Relaxed structures: P63/mmc Re(0001) on Fd-3m Lu2Sn2O7(110)

11 cells of Re(0001) on 1 of Lu2Sn2O7(110), with [5-4-10] along [1-10]; the film is strained by +4.7% and −1.8% in the plane and −0.9% along its normal. The learned potential PET-MAD placed the film on the substrate, for up to three pairs of terminations. DFT then relaxed up to 6 Å on each side of the interface, with the rest of the substrate held and the rest of the film rigid, and the same atoms of each slab alone.

The strained slab of P63/mmc Re(0001) alone (Re66), relaxed in r2SCAN+rVV10:
66
Lattice="7.2409 0 0 0 10.2401 0 0 0 24" pbc="T T F"
Re 5.764 0.424 6.594
Re 3.131 1.355 6.594
Re 0.498 2.285 6.594
Re 5.106 3.216 6.594
Re 2.473 4.147 6.594
Re 7.081 5.078 6.594
Re 4.448 6.009 6.594
Re 1.815 6.94 6.594
Re 6.423 7.871 6.594
Re 3.789 8.802 6.594
Re 1.157 9.733 6.594
Re 4.195 0.123 8.664
Re 1.562 1.054 8.664
Re 6.17 1.985 8.664
Re 3.537 2.916 8.664
Re 0.904 3.847 8.664
Re 5.512 4.778 8.664
Re 2.879 5.709 8.664
Re 0.246 6.64 8.664
Re 4.854 7.571 8.664
Re 2.22 8.502 8.665
Re 6.828 9.433 8.664
Re 5.777 0.427 10.95
Re 3.143 1.358 10.95
Re 0.51 2.289 10.95
Re 5.118 3.22 10.95
Re 2.485 4.151 10.95
Re 7.093 5.081 10.95
Re 4.46 6.012 10.95
Re 1.827 6.943 10.95
Re 6.435 7.874 10.95
Re 3.802 8.805 10.95
Re 1.169 9.736 10.95
Re 4.176 0.124 13.089
Re 1.543 1.055 13.089
Re 6.151 1.986 13.089
Re 3.518 2.917 13.089
Re 0.885 3.847 13.089
Re 5.493 4.778 13.089
Re 2.86 5.709 13.089
Re 0.227 6.64 13.089
Re 4.834 7.571 13.089
Re 2.201 8.502 13.089
Re 6.809 9.433 13.089
Re 5.74 0.432 15.335
Re 3.107 1.363 15.335
Re 0.474 2.293 15.335
Re 5.082 3.224 15.335
Re 2.449 4.155 15.335
Re 7.057 5.086 15.335
Re 4.424 6.017 15.335
Re 1.791 6.948 15.335
Re 6.399 7.879 15.335
Re 3.765 8.81 15.335
Re 1.133 9.741 15.335
Re 4.165 0.129 17.421
Re 1.532 1.06 17.421
Re 6.14 1.991 17.421
Re 3.507 2.922 17.421
Re 0.874 3.853 17.421
Re 5.482 4.784 17.421
Re 2.849 5.715 17.421
Re 0.215 6.646 17.421
Re 4.823 7.576 17.421
Re 2.19 8.507 17.421
Re 6.798 9.438 17.421
